Relaxed crystal structures

K3Lu(PO4)2 (P-3), relaxed in r2SCAN0:
{"group": "P-3", "cell": {"a": 9.582, "c": 7.668}, "sites": [["K", "1a", 0, 0, 0], ["K", "2d", "1/3", "2/3", 0.0078], ["K", "6g", 0.0015, 0.3347, 0.2475], ["Lu", "1b", 0, 0, 0.5], ["Lu", "2d", "1/3", "2/3", 0.5353], ["P", "6g", 0.013, 0.6724, 0.2672], ["O", "6g", 0.0087, 0.187, 0.6698], ["O", "6g", 0.0727, 0.702, 0.0821], ["O", "6g", 0.1389, 0.6626, 0.3842], ["O", "6g", 0.1492, 0.4848, 0.7132]]}

LuZnGaO4 (R3m), relaxed in r2SCAN0:
{"group": "R3m", "cell": {"a": 3.369, "c": 25.203}, "sites": [["Lu", "3a", 0, 0, 0], ["Zn", "3a", 0, 0, 0.2139], ["Ga", "3a", 0, 0, 0.7842], ["O", "3a", 0, 0, 0.1179], ["O", "3a", 0, 0, 0.2915], ["O", "3a", 0, 0, 0.7089], ["O", "3a", 0, 0, 0.8605]]}

Lu2CdO4 (Fd-3m), relaxed in r2SCAN0:
{"group": "Fd-3m", "origin": 2, "cell": {"a": 9.332}, "sites": [["Lu", "16c", 0, 0, 0], ["Cd", "8b", 0.375, 0.375, 0.375], ["O", "32e", 0.2373, 0.2373, 0.2373]]}

BaLu2O4 (Pnma), relaxed in r2SCAN0:
{"group": "Pnma", "cell": {"a": 10.272, "b": 3.372, "c": 11.909}, "sites": [["Ba", "4c", 0.2463, 0.25, 0.15], ["Lu", "4c", 0.072, 0.25, 0.3893], ["Lu", "4c", 0.0784, 0.25, 0.8922], ["O", "4c", 0.0702, 0.25, 0.5737], ["O", "4c", 0.2909, 0.25, 0.8453], ["O", "4c", 0.3865, 0.25, 0.5179], ["O", "4c", 0.4805, 0.25, 0.2827]]}

Na3Lu(PO4)2 (C2/m), relaxed in r2SCAN0:
{"group": "C2/m", "cell": {"a": 8.735, "b": 5.532, "c": 6.992, "beta": 90.19}, "sites": [["Na", "2a", 0, 0, 0], ["Na", "4i", 0.3141, 0, 0.7855], ["Lu", "2c", 0, 0, 0.5], ["P", "4i", 0.3472, 0, 0.2723], ["O", "4i", 0.2479, 0, 0.4519], ["O", "4i", 0.2482, 0, 0.0966], ["O", "8j", 0.0475, 0.2747, 0.7248]]}

Na3Lu(PO4)2 (Pnnm), relaxed in r2SCAN0:
{"group": "Pnnm", "cell": {"a": 6.892, "b": 8.783, "c": 5.523}, "sites": [["Na", "2a", 0, 0, 0], ["Na", "4g", 0.2654, 0.3199, 0], ["Lu", "2d", 0, 0.5, 0.5], ["P", "4g", 0.2263, 0.6574, 0], ["O", "4g", 0.0472, 0.7531, 0], ["O", "4g", 0.4078, 0.7586, 0], ["O", "8h", 0.2293, 0.5525, 0.226]]}

NaLuGeO4 (Pnma), relaxed in r2SCAN0:
{"group": "Pnma", "cell": {"a": 11.214, "b": 6.316, "c": 5.205}, "sites": [["Na", "4a", 0, 0, 0], ["Lu", "4c", 0.2235, 0.25, 0.4959], ["Ge", "4c", 0.4025, 0.25, 0.0538], ["O", "4c", 0.0466, 0.25, 0.3281], ["O", "4c", 0.3893, 0.25, 0.7261], ["O", "8d", 0.1745, 0.541, 0.7083]]}
